Relaxed point defects in BFe2Pd6 (Fm-3m)

Each is one defect in a periodic cell, named by the atoms that it adds and removes. Nearby atoms may have rearranged, and its site needn't be the most stable one. Unless it was free, the lattice is the bulk crystal's, which may come from another functional.

One Fe vacancy (B8Fe15Pd48, net moment 4.2 μB), relaxed in r2SCAN:
71
Lattice="-7.915 -7.915 0 7.915 0 -8.0231 15.83 -15.83 -16.0461" pbc="T T T"
Fe 13.873 -21.766 -22.063
Fe 17.809 -17.831 -22.063
Pd 13.804 -19.784 -20.053
Pd 15.826 -17.761 -20.053
Pd 17.75 -15.832 -20.06
B 19.782 -15.824 -20.063
Pd 19.79 -13.792 -20.06
Pd 11.871 -19.789 -18.086
Fe 9.9 -17.809 -18.052
Fe 13.851 -17.809 -18.052
Pd 15.832 -15.828 -18.086
Fe 13.851 -13.857 -18.052
Fe 9.894 -21.766 -18.019
Pd 11.871 -15.828 -18.018
Pd 15.833 -11.876 -18.016
Pd 9.828 -19.773 -16.051
Pd 11.876 -17.761 -16.051
Pd 13.804 -15.834 -16.051
Pd 15.815 -13.785 -16.051
Pd 13.901 -11.867 -16.058
Pd 15.824 -9.943 -16.058
B 7.921 -15.824 -16.041
Pd 9.953 -15.832 -16.044
Pd 11.875 -13.91 -16.044
B 11.867 -11.878 -16.041
Pd 7.887 -19.76 -14.093
Pd 11.879 -15.837 -14.083
Pd 7.908 -15.837 -13.998
Fe 9.894 -13.851 -14.04
Pd 11.879 -11.866 -13.998
Fe 13.851 -9.894 -14.043
B 11.847 -7.89 -12.06
Pd 3.961 -17.856 -12.03
Pd 5.984 -15.834 -12.03
Pd 7.913 -13.91 -12.037
Pd 3.972 -13.785 -12.029
Pd 5.887 -11.867 -12.022
B 7.921 -11.878 -12.04
Pd 9.953 -11.87 -12.037
Pd 7.909 -9.844 -12.022
Pd 9.828 -7.93 -12.029
Pd 3.954 -11.876 -10.064
Pd 7.918 -7.912 -10.064
Fe 9.894 -5.936 -10.062
Fe 5.936 -9.894 -10.029
Pd 3.954 -7.912 -9.993
Pd 7.917 -3.959 -9.995
Pd 1.92 -11.87 -8.021
Pd 3.963 -9.844 -8.035
B 0.025 -7.89 -7.997
Pd 2.045 -7.93 -8.028
Pd 5.887 -7.92 -8.035
Pd 3.972 -6.002 -8.028
Pd 7.913 -5.877 -8.021
B 3.932 -3.983 -7.997
Pd 5.984 -3.954 -8.028
Pd 7.911 -2.026 -8.028
Pd -0.007 -11.866 -6.06
Pd 3.985 -7.943 -6.07
Fe -1.979 -9.894 -6.015
Fe 1.979 -9.872 -6.017
Pd -0.028 -7.943 -5.964
Fe 5.914 -5.936 -6.017
Pd 3.985 -3.93 -5.964
Pd -3.952 -9.943 -3.999
Pd -1.929 -7.92 -3.999
Pd -0.015 -6.002 -4.006
B 0.025 -3.983 -4.037
Pd 2.045 -3.943 -4.006
Fe -1.979 -5.93 -2.006
Fe 1.973 -1.979 -2.006
